Relaxed structures from a DFT study of the etch step *Zr + *OH + HF(g) → *Zr-F + H2O(g) (HF turning OH into H2O; once the site has reacted with 1 HF) on bare monoclinic ZrO2(-111)

They can include metastable forms and reference structures, such as a clean host or a free molecule. Learned potentials proposed many of the starting structures, and made any amorphous part.

A slab (FHO72Zr36), relaxed in r2SCAN+rVV10 with the first 36 atoms held:
110
Lattice="11.9703 0 0 -4.9808 11.1149 0 0 0 22.5" pbc="T T F"
O 8.003 3.232 6
O 2.352 6.937 6
O -3.298 10.642 6
O 10.682 0.442 6.446
O 5.031 4.147 6.446
O -0.619 7.852 6.446
O 4.436 0.532 6.537
O -1.214 4.237 6.537
O 5.106 7.942 6.537
O 8.232 0.659 6.927
Zr 9.528 2.347 6.899
O 2.582 4.364 6.927
Zr 3.877 6.052 6.899
O -3.069 8.069 6.927
Zr -1.773 9.757 6.899
O 1.8 2.027 7.142
O 8.12 5.732 7.142
O 2.47 9.437 7.142
Zr 3.832 2.599 7.155
Zr -1.819 6.304 7.155
Zr 4.501 10.009 7.155
Zr 6.307 0.128 7.431
Zr 0.589 0.353 7.428
Zr 0.657 3.833 7.431
Zr 6.909 4.058 7.428
Zr 6.976 7.538 7.431
Zr 1.258 7.763 7.428
O 5.876 2.143 7.948
O 0.226 5.848 7.948
O 6.546 9.553 7.948
O -0.562 2.257 8.149
O 5.758 5.962 8.149
O 0.108 9.667 8.149
O 8.593 3.098 8.498
O 2.943 6.803 8.498
O -2.708 10.508 8.498
O 3.777 2.949 9.137
O -1.884 6.632 9.138
O 4.441 10.358 9.137
O 6.694 0.215 9.513
O 1.037 3.918 9.522
O 7.361 7.622 9.509
O 0.243 0.312 9.743
O 6.562 4.004 9.737
O 0.908 7.709 9.73
Zr -0.107 5.774 10.05
Zr 6.21 9.483 10.047
Zr 5.544 2.068 10.05
O 4.259 0.468 10.211
O 4.923 7.884 10.213
O -1.389 4.171 10.274
Zr 6.047 5.994 10.287
Zr 0.394 9.695 10.287
Zr -0.287 2.302 10.358
Zr 8.617 3.598 10.526
Zr 2.968 7.311 10.517
Zr -2.681 11.003 10.488
O 9.725 1.724 10.593
O 4.092 5.425 10.591
O -1.569 9.131 10.573
Zr 2.807 3.843 10.748
Zr 8.447 0.123 10.755
Zr -2.855 7.538 10.751
O 1.802 1.883 11.063
O 8.099 5.585 11.076
O 2.446 9.289 11.061
O 7.301 1.986 11.305
O 1.648 5.683 11.296
O -4.005 9.4 11.287
O 4.569 2.943 11.665
O -1.073 6.685 11.651
O 5.245 10.375 11.659
O 6.049 6.488 12.307
O 0.394 10.159 12.316
O -0.252 2.662 12.408
O -2.409 11.056 12.635
O 8.913 3.639 12.716
O 3.238 7.33 12.66
O 8.076 0.015 12.833
O 2.461 3.734 12.84
O -3.202 7.479 12.829
Zr 1.496 1.755 13.256
Zr 7.689 2.034 13.385
Zr 7.727 5.547 13.373
Zr 2.015 5.743 13.38
Zr 2.104 9.226 13.377
Zr -3.628 9.468 13.376
Zr 4.513 3.291 13.649
Zr -1.144 7.026 13.631
Zr 5.174 10.704 13.644
O 6.535 3.856 13.654
O 0.898 7.549 13.704
O 0.258 0.156 13.768
O 0.077 5.207 13.846
O 6.424 8.922 13.845
O 5.762 1.517 13.883
Zr 5.117 7.252 13.906
Zr -0.505 10.943 13.919
Zr -1.302 3.622 14.061
O 9.561 1.553 14.197
O 3.315 1.723 14.346
O 3.886 5.342 14.269
O -2.369 5.545 14.301
O -1.756 9.08 14.266
O 3.977 9.153 14.357
O 6.632 6.364 14.805
O 1.014 10.065 14.81
O 0.544 2.716 14.865
H 0.479 2.459 15.788
F 10.264 3.508 15.956

A slab (FHO72Zr36), relaxed in r2SCAN+rVV10 with the first 36 atoms held:
110
Lattice="11.9703 0 0 -4.9808 11.1149 0 0 0 22.5" pbc="T T F"
O 8.003 3.232 6
O 2.352 6.937 6
O -3.298 10.642 6
O 10.682 0.442 6.446
O 5.031 4.147 6.446
O -0.619 7.852 6.446
O 4.436 0.532 6.537
O -1.214 4.237 6.537
O 5.106 7.942 6.537
O 8.232 0.659 6.927
Zr 9.528 2.347 6.899
O 2.582 4.364 6.927
Zr 3.877 6.052 6.899
O -3.069 8.069 6.927
Zr -1.773 9.757 6.899
O 1.8 2.027 7.142
O 8.12 5.732 7.142
O 2.47 9.437 7.142
Zr 3.832 2.599 7.155
Zr -1.819 6.304 7.155
Zr 4.501 10.009 7.155
Zr 6.307 0.128 7.431
Zr 0.589 0.353 7.428
Zr 0.657 3.833 7.431
Zr 6.909 4.058 7.428
Zr 6.976 7.538 7.431
Zr 1.258 7.763 7.428
O 5.876 2.143 7.948
O 0.226 5.848 7.948
O 6.546 9.553 7.948
O -0.562 2.257 8.149
O 5.758 5.962 8.149
O 0.108 9.667 8.149
O 8.593 3.098 8.498
O 2.943 6.803 8.498
O -2.708 10.508 8.498
O 3.774 2.948 9.141
O -1.868 6.668 9.136
O 4.437 10.381 9.144
O 6.704 0.214 9.519
O 1.045 3.914 9.512
O 7.358 7.628 9.511
O 0.249 0.315 9.733
O 6.554 3.999 9.741
O 0.919 7.719 9.745
Zr -0.107 5.774 10.049
Zr 5.555 2.056 10.053
Zr 6.18 9.501 10.083
O 4.252 0.471 10.192
O -1.403 4.185 10.196
O 4.911 7.877 10.192
Zr -0.29 2.295 10.291
Zr 6.045 6.005 10.279
Zr 0.409 9.713 10.292
Zr 8.606 3.612 10.499
Zr 2.967 7.314 10.522
Zr -2.675 11 10.491
O 9.741 1.745 10.616
O 4.086 5.421 10.598
O -1.549 9.132 10.605
Zr 2.81 3.84 10.747
Zr -2.856 7.539 10.744
Zr 8.499 0.107 10.826
O 8.09 5.609 11.041
O 1.778 1.881 11.081
O 2.454 9.306 11.104
O 7.303 1.967 11.318
O 1.639 5.671 11.298
O -3.987 9.395 11.282
O 4.553 2.926 11.677
O -1.09 6.635 11.675
O 5.229 10.351 11.679
O -0.233 2.832 12.328
O 6.053 6.51 12.297
O 0.432 10.245 12.312
O 8.892 3.696 12.62
O 3.239 7.318 12.646
O -2.377 11.071 12.64
O -3.196 7.467 12.842
O 2.446 3.739 12.86
O 8.154 0.066 12.969
Zr 1.502 1.771 13.251
Zr 7.661 2.095 13.392
Zr 7.722 5.578 13.355
Zr 2.016 5.753 13.379
Zr 2.117 9.241 13.384
Zr -3.637 9.479 13.355
O 0.247 0.192 13.563
O 6.52 3.89 13.62
Zr -1.143 7.021 13.648
O 0.879 7.566 13.642
Zr 4.498 3.306 13.657
Zr -1.309 3.605 13.828
O 6.432 8.93 13.841
O 5.746 1.554 13.949
O 0.113 5.203 13.94
Zr 5.11 7.26 13.905
Zr 5.185 10.701 13.906
Zr -0.501 10.955 13.92
O -1.747 9.07 14.243
O 9.506 1.878 14.302
O 3.891 5.348 14.267
O -2.355 5.468 14.333
O 3.273 1.744 14.354
O 3.954 9.064 14.369
O 6.645 6.37 14.796
O 0.999 10.05 14.811
O 0.265 2.571 14.906
H -0.059 1.835 15.447
F 5.656 10.972 15.776

A slab (FHO72Zr36), relaxed in r2SCAN+rVV10 with the first 36 atoms held:
110
Lattice="11.9703 0 0 -4.9808 11.1149 0 0 0 25" pbc="T T F"
O 8.003 3.232 6
O 2.352 6.937 6
O -3.298 10.642 6
O 10.682 0.442 6.446
O 5.031 4.147 6.446
O -0.619 7.852 6.446
O 4.436 0.532 6.537
O -1.214 4.237 6.537
O 5.106 7.942 6.537
O 8.232 0.659 6.927
Zr 9.528 2.347 6.899
O 2.582 4.364 6.927
Zr 3.877 6.052 6.899
O -3.069 8.069 6.927
Zr -1.773 9.757 6.899
O 1.8 2.027 7.142
O 8.12 5.732 7.142
O 2.47 9.437 7.142
Zr 3.832 2.599 7.155
Zr -1.819 6.304 7.155
Zr 4.501 10.009 7.155
Zr 6.307 0.128 7.431
Zr 0.589 0.353 7.428
Zr 0.657 3.833 7.431
Zr 6.909 4.058 7.428
Zr 6.976 7.538 7.431
Zr 1.258 7.763 7.428
O 5.876 2.143 7.948
O 0.226 5.848 7.948
O 6.546 9.553 7.948
O -0.562 2.257 8.149
O 5.758 5.962 8.149
O 0.108 9.667 8.149
O 8.593 3.098 8.498
O 2.943 6.803 8.498
O -2.708 10.508 8.498
O 3.768 2.958 9.141
O -1.885 6.643 9.131
O 4.442 10.352 9.144
O 6.695 0.207 9.516
O 1.039 3.896 9.513
O 7.356 7.629 9.505
O 0.25 0.306 9.734
O 6.561 4.005 9.734
O 0.914 7.718 9.734
Zr 5.533 2.073 10.05
Zr -0.09 5.77 10.06
Zr 6.202 9.47 10.053
O 4.257 0.472 10.215
O 4.916 7.883 10.234
Zr -0.284 2.282 10.297
O -1.382 4.17 10.275
Zr 6.05 5.999 10.286
Zr 0.398 9.695 10.292
Zr 8.611 3.599 10.503
Zr 2.952 7.284 10.545
Zr -2.677 11.004 10.491
O 9.721 1.715 10.561
O 4.107 5.426 10.604
O -1.57 9.148 10.574
Zr -2.853 7.541 10.744
Zr 8.448 0.118 10.764
Zr 2.796 3.864 10.775
O 1.791 1.888 11.092
O 8.108 5.59 11.061
O 2.454 9.283 11.093
O 7.295 1.975 11.303
O 1.657 5.677 11.271
O -4.003 9.393 11.299
O -1.085 6.728 11.614
O 4.562 2.948 11.667
O 5.262 10.387 11.677
O 6.102 6.537 12.295
O 0.408 10.167 12.326
O -0.299 2.59 12.364
O 8.924 3.623 12.641
O -2.407 11.063 12.641
O 3.212 7.316 12.718
O 8.117 0.035 12.865
O 2.44 3.733 12.88
O -3.172 7.46 12.855
Zr 1.52 1.761 13.279
Zr 7.679 2.038 13.384
Zr 7.742 5.556 13.378
Zr 2.105 9.205 13.384
Zr -3.612 9.475 13.386
O -0.024 5.146 13.499
Zr 4.533 3.303 13.647
O 6.576 3.856 13.634
Zr 2.024 5.722 13.555
Zr -1.14 6.969 13.604
O 0.856 7.534 13.721
Zr 5.195 10.708 13.662
O 0.265 0.193 13.792
Zr -1.276 3.575 13.816
O 5.776 1.519 13.912
Zr 5.133 7.242 13.889
O 6.438 8.957 13.859
Zr -0.5 10.928 13.936
O 4.104 5.313 14.125
O 9.559 1.667 14.287
O -1.753 9.095 14.268
O 3.305 1.726 14.358
O -2.351 5.432 14.37
O 3.996 9.161 14.35
O 6.684 6.39 14.799
O 1.023 10.054 14.818
O 0.415 2.785 14.9
H 0.924 3.482 15.353
F 1.752 5.253 15.461

A slab (F2H2O72Zr36), relaxed in r2SCAN+rVV10 with the first 36 atoms held:
112
Lattice="11.9703 0 0 -4.9808 11.1149 0 0 0 25" pbc="T T F"
O 8.003 3.232 6
O 2.352 6.937 6
O -3.298 10.642 6
O 10.682 0.442 6.446
O 5.031 4.147 6.446
O -0.619 7.852 6.446
O 4.436 0.532 6.537
O -1.214 4.237 6.537
O 5.106 7.942 6.537
O 8.232 0.659 6.927
Zr 9.528 2.347 6.899
O 2.582 4.364 6.927
Zr 3.877 6.052 6.899
O -3.069 8.069 6.927
Zr -1.773 9.757 6.899
O 1.8 2.027 7.142
O 8.12 5.732 7.142
O 2.47 9.437 7.142
Zr 3.832 2.599 7.155
Zr -1.819 6.304 7.155
Zr 4.501 10.009 7.155
Zr 6.307 0.128 7.431
Zr 0.589 0.353 7.428
Zr 0.657 3.833 7.431
Zr 6.909 4.058 7.428
Zr 6.976 7.538 7.431
Zr 1.258 7.763 7.428
O 5.876 2.143 7.948
O 0.226 5.848 7.948
O 6.546 9.553 7.948
O -0.562 2.257 8.149
O 5.758 5.962 8.149
O 0.108 9.667 8.149
O 8.593 3.098 8.498
O 2.943 6.803 8.498
O -2.708 10.508 8.498
O 3.772 2.97 9.141
O -1.865 6.681 9.126
O 4.451 10.396 9.144
O 6.705 0.221 9.514
O 1.048 3.914 9.515
O 7.362 7.637 9.504
O 0.253 0.322 9.733
O 6.553 4.009 9.736
O 0.91 7.72 9.746
Zr 5.538 2.072 10.044
Zr -0.087 5.773 10.057
Zr 6.194 9.492 10.06
O 4.252 0.468 10.161
O -1.401 4.171 10.164
O 4.913 7.891 10.167
Zr -0.294 2.301 10.29
Zr 6.038 6.023 10.291
Zr 0.415 9.709 10.308
Zr 8.607 3.626 10.49
Zr 2.956 7.319 10.53
Zr -2.664 11.004 10.482
O 9.746 1.739 10.637
O 4.104 5.43 10.608
O -1.533 9.128 10.648
Zr -2.854 7.53 10.727
Zr 8.46 0.118 10.792
Zr 2.803 3.881 10.771
O 8.074 5.615 11.043
O 1.794 1.894 11.073
O 2.468 9.314 11.08
O 7.302 1.985 11.302
O 1.653 5.685 11.298
O -3.983 9.404 11.269
O -1.174 6.532 11.648
O 4.539 2.915 11.671
O 5.237 10.349 11.687
O -0.202 2.877 12.347
O 6.079 6.607 12.308
O 0.501 10.35 12.3
O 8.935 3.701 12.605
O 3.316 7.349 12.617
O -2.326 11.092 12.627
O -3.179 7.495 12.837
O 8.153 0.075 12.919
O 2.442 3.774 12.897
Zr 1.576 1.786 13.197
O 0.781 7.636 13.199
Zr -3.611 9.493 13.336
O 0.263 0.249 13.415
Zr 7.678 2.093 13.365
Zr 7.72 5.613 13.354
Zr 2.138 9.203 13.407
Zr 2.062 5.847 13.488
Zr 4.535 3.323 13.642
O 6.563 3.896 13.552
Zr -1.131 7.058 13.597
Zr 5.223 10.749 13.715
Zr -1.311 3.655 13.799
Zr 5.089 7.272 13.945
O 6.488 9.009 13.932
Zr -0.459 10.967 13.91
O 5.801 1.562 14.011
O 0.141 5.253 14.022
O 4.084 5.284 14.137
O 9.558 1.846 14.247
O -1.725 9.091 14.224
O -2.35 5.471 14.31
O 4.049 9.193 14.325
O 3.284 1.753 14.371
O 6.664 6.393 14.804
O 0.993 9.981 14.813
O 0.23 2.454 14.999
F 2.485 7.09 15.066
H -0.412 1.226 15.513
H 0.711 2.925 15.69
F 11.116 0.35 15.764

A slab (F2O71Zr36), relaxed in r2SCAN+rVV10 with the first 36 atoms held:
109
Lattice="11.9703 0 0 -4.9808 11.1149 0 0 0 25" pbc="T T F"
O 8 3.23 6
O 2.35 6.94 6
O -3.3 10.64 6
O 10.68 0.44 6.45
O 5.03 4.15 6.45
O -0.62 7.85 6.45
O 4.44 0.53 6.54
O -1.21 4.24 6.54
O 5.11 7.94 6.54
O 8.23 0.66 6.93
Zr 9.53 2.35 6.9
O 2.58 4.36 6.93
Zr 3.88 6.05 6.9
O -3.07 8.07 6.93
Zr -1.77 9.76 6.9
O 1.8 2.03 7.14
O 8.12 5.73 7.14
O 2.47 9.44 7.14
Zr 3.83 2.6 7.16
Zr -1.82 6.3 7.16
Zr 4.5 10.01 7.16
Zr 6.31 0.13 7.43
Zr 0.59 0.35 7.43
Zr 0.66 3.83 7.43
Zr 6.91 4.06 7.43
Zr 6.98 7.54 7.43
Zr 1.26 7.76 7.43
O 5.88 2.14 7.95
O 0.23 5.85 7.95
O 6.55 9.55 7.95
O -0.56 2.26 8.15
O 5.76 5.96 8.15
O 0.11 9.67 8.15
O 8.59 3.1 8.5
O 2.94 6.8 8.5
O -2.71 10.51 8.5
O 3.779 2.974 9.128
O -1.871 6.668 9.142
O 4.445 10.377 9.148
O 6.704 0.213 9.517
O 1.046 3.918 9.512
O 7.368 7.632 9.513
O 0.247 0.31 9.738
O 6.55 4.01 9.739
O 0.923 7.728 9.741
Zr -0.107 5.776 10.046
Zr 6.205 9.486 10.049
Zr 5.559 2.064 10.058
O 4.249 0.464 10.155
O -1.395 4.181 10.202
O 4.916 7.886 10.176
Zr -0.295 2.306 10.303
Zr 6.057 6.003 10.307
Zr 0.397 9.711 10.289
Zr 8.595 3.608 10.513
Zr 2.974 7.331 10.523
Zr -2.671 11.002 10.489
O 9.747 1.726 10.592
O -1.554 9.134 10.62
Zr 2.808 3.848 10.731
O 4.11 5.429 10.655
Zr 8.444 0.155 10.793
Zr -2.861 7.528 10.769
O 1.772 1.884 11.079
O 8.111 5.601 11.062
O 2.458 9.318 11.098
O 7.307 1.986 11.302
O 1.652 5.699 11.289
O -3.996 9.396 11.303
O 4.468 2.839 11.636
O -1.07 6.655 11.666
O 5.246 10.362 11.679
O 6.131 6.652 12.291
O 0.446 10.288 12.306
O -0.226 2.813 12.354
O 9.005 3.64 12.602
O -2.371 11.082 12.629
O 3.271 7.363 12.657
O 2.457 3.762 12.844
O 8.131 0.109 12.91
O -3.174 7.466 12.874
O 6.439 3.955 13.142
Zr 1.539 1.783 13.237
Zr 7.746 5.524 13.417
Zr 2.033 5.774 13.367
Zr 2.139 9.281 13.375
Zr -3.589 9.479 13.376
Zr 7.704 2.15 13.485
Zr 4.523 3.357 13.589
Zr -1.109 7.027 13.636
O 0.293 0.206 13.681
O 0.913 7.593 13.652
Zr 5.225 10.737 13.654
Zr -1.311 3.575 13.877
O 0.136 5.205 13.919
Zr 5.149 7.292 13.885
Zr -0.476 11.003 13.915
O 5.784 1.643 13.979
O 6.485 8.969 13.957
O 9.776 1.624 14.178
O 3.915 5.372 14.235
O -1.709 9.11 14.247
O 3.298 1.758 14.326
O -2.288 5.487 14.301
O 4.006 9.175 14.347
F 0.414 2.677 14.841
O 6.614 6.304 14.808
O 1.032 10.108 14.804
F 8.141 3.451 15.024

A slab (F2O71Zr36), relaxed in r2SCAN+rVV10 with the first 36 atoms held:
109
Lattice="11.9703 0 0 -4.9808 11.1149 0 0 0 25" pbc="T T F"
O 8 3.23 6
O 2.35 6.94 6
O -3.3 10.64 6
O 10.68 0.44 6.45
O 5.03 4.15 6.45
O -0.62 7.85 6.45
O 4.44 0.53 6.54
O -1.21 4.24 6.54
O 5.11 7.94 6.54
O 8.23 0.66 6.93
Zr 9.53 2.35 6.9
O 2.58 4.36 6.93
Zr 3.88 6.05 6.9
O -3.07 8.07 6.93
Zr -1.77 9.76 6.9
O 1.8 2.03 7.14
O 8.12 5.73 7.14
O 2.47 9.44 7.14
Zr 3.83 2.6 7.16
Zr -1.82 6.3 7.16
Zr 4.5 10.01 7.16
Zr 6.31 0.13 7.43
Zr 0.59 0.35 7.43
Zr 0.66 3.83 7.43
Zr 6.91 4.06 7.43
Zr 6.98 7.54 7.43
Zr 1.26 7.76 7.43
O 5.88 2.14 7.95
O 0.23 5.85 7.95
O 6.55 9.55 7.95
O -0.56 2.26 8.15
O 5.76 5.96 8.15
O 0.11 9.67 8.15
O 8.59 3.1 8.5
O 2.94 6.8 8.5
O -2.71 10.51 8.5
O 3.777 2.949 9.14
O -1.883 6.629 9.142
O 4.444 10.359 9.14
O 6.696 0.216 9.516
O 1.04 3.916 9.524
O 7.364 7.621 9.512
O 0.245 0.312 9.745
O 6.562 4.004 9.74
O 0.909 7.709 9.735
Zr 5.546 2.067 10.052
Zr -0.104 5.773 10.051
Zr 6.211 9.482 10.05
O 4.259 0.468 10.211
O 4.923 7.883 10.21
O -1.389 4.171 10.273
Zr 6.049 5.995 10.288
Zr 0.397 9.696 10.288
Zr -0.288 2.3 10.357
Zr 8.618 3.598 10.528
Zr 2.968 7.312 10.52
Zr -2.679 10.998 10.49
O 9.723 1.723 10.587
O 4.093 5.426 10.594
O -1.567 9.129 10.572
Zr 8.448 0.123 10.759
Zr 2.81 3.846 10.751
Zr -2.853 7.536 10.756
O 1.807 1.88 11.071
O 8.1 5.584 11.079
O 2.448 9.29 11.062
O 7.302 1.988 11.31
O 1.649 5.683 11.299
O -4.003 9.399 11.29
O 4.567 2.943 11.667
O -1.07 6.681 11.657
O 5.245 10.374 11.662
O 6.054 6.498 12.306
O 0.397 10.164 12.317
O -0.257 2.653 12.399
O -2.403 11.052 12.635
O 8.922 3.639 12.72
O 3.241 7.332 12.661
O 8.076 0.016 12.836
O 2.456 3.735 12.844
O -3.199 7.481 12.832
Zr 1.501 1.755 13.239
Zr 7.69 2.034 13.389
Zr 7.728 5.55 13.373
Zr 2.019 5.744 13.385
Zr 2.107 9.228 13.378
Zr -3.625 9.47 13.381
O 6.538 3.857 13.644
Zr -1.14 7.027 13.637
Zr 5.178 10.709 13.648
Zr 4.514 3.293 13.652
O 0.899 7.547 13.698
O 0.26 0.17 13.754
O 5.763 1.521 13.894
O 0.092 5.19 13.874
Zr 5.12 7.257 13.907
O 6.43 8.929 13.853
Zr -0.502 10.944 13.922
Zr -1.305 3.618 14.059
O 9.569 1.556 14.186
O 3.31 1.729 14.333
O 3.893 5.344 14.263
O -2.362 5.541 14.29
O -1.749 9.077 14.264
O 3.98 9.154 14.355
F 0.547 2.692 14.823
O 6.635 6.366 14.804
O 1.015 10.062 14.809
F 10.248 3.505 15.93

A slab (F2O71Zr36), relaxed in r2SCAN+rVV10 with the first 36 atoms held:
109
Lattice="11.9703 0 0 -4.9808 11.1149 0 0 0 25" pbc="T T F"
O 8.003 3.232 6
O 2.352 6.937 6
O -3.298 10.642 6
O 10.682 0.442 6.446
O 5.031 4.147 6.446
O -0.619 7.852 6.446
O 4.436 0.532 6.537
O -1.214 4.237 6.537
O 5.106 7.942 6.537
O 8.232 0.659 6.927
Zr 9.528 2.347 6.899
O 2.582 4.364 6.927
Zr 3.877 6.052 6.899
O -3.069 8.069 6.927
Zr -1.773 9.757 6.899
O 1.8 2.027 7.142
O 8.12 5.732 7.142
O 2.47 9.437 7.142
Zr 3.832 2.599 7.155
Zr -1.819 6.304 7.155
Zr 4.501 10.009 7.155
Zr 6.307 0.128 7.431
Zr 0.589 0.353 7.428
Zr 0.657 3.833 7.431
Zr 6.909 4.058 7.428
Zr 6.976 7.538 7.431
Zr 1.258 7.763 7.428
O 5.876 2.143 7.948
O 0.226 5.848 7.948
O 6.546 9.553 7.948
O -0.562 2.257 8.149
O 5.758 5.962 8.149
O 0.108 9.667 8.149
O 8.593 3.098 8.498
O 2.943 6.803 8.498
O -2.708 10.508 8.498
O 3.768 2.961 9.143
O -1.87 6.677 9.128
O 4.45 10.384 9.141
O 6.699 0.223 9.513
O 1.048 3.909 9.517
O 7.365 7.634 9.507
O 0.256 0.319 9.731
O 6.557 4.008 9.737
O 0.906 7.719 9.745
Zr 5.536 2.075 10.046
Zr 6.207 9.48 10.045
Zr -0.09 5.772 10.056
O 4.249 0.467 10.174
O -1.399 4.169 10.175
O 4.919 7.893 10.181
Zr -0.293 2.299 10.287
Zr 6.038 6.015 10.3
Zr 0.407 9.706 10.309
Zr 8.61 3.618 10.5
Zr 2.954 7.316 10.528
Zr -2.669 11.006 10.49
O 9.74 1.731 10.61
O 4.1 5.427 10.597
O -1.542 9.13 10.649
Zr -2.856 7.528 10.74
Zr 8.445 0.127 10.769
Zr 2.8 3.874 10.778
O 1.785 1.888 11.098
O 8.081 5.604 11.062
O 2.468 9.315 11.074
O 7.301 1.987 11.307
O 1.654 5.684 11.296
O -3.996 9.408 11.289
O -1.171 6.547 11.639
O 4.548 2.924 11.669
O 5.264 10.382 11.666
O -0.23 2.822 12.339
O 6.074 6.577 12.315
O 0.488 10.338 12.301
O 8.965 3.652 12.625
O 3.317 7.344 12.611
O -2.378 11.086 12.638
O 8.151 0.071 12.887
O 2.443 3.772 12.893
O -3.176 7.488 12.851
Zr 1.557 1.797 13.247
O 0.785 7.64 13.209
Zr 7.704 2.071 13.381
Zr 7.722 5.601 13.374
Zr 2.133 9.202 13.407
Zr -3.606 9.491 13.366
Zr 2.065 5.841 13.487
Zr 4.548 3.314 13.641
O 6.586 3.878 13.573
Zr -1.128 7.04 13.593
Zr 5.225 10.732 13.64
O 0.273 0.241 13.704
Zr -1.276 3.627 13.83
Zr 5.077 7.26 13.945
O 6.466 8.986 13.89
Zr -0.464 10.962 13.912
O 5.819 1.549 13.995
O 0.123 5.273 13.951
O 4.092 5.274 14.129
O -1.725 9.094 14.237
O 3.312 1.741 14.346
O 9.611 1.765 14.289
O -2.346 5.446 14.317
O 4.046 9.209 14.319
F 0.388 2.703 14.834
O 6.663 6.4 14.811
O 0.999 9.992 14.814
F 2.525 7.099 15.052
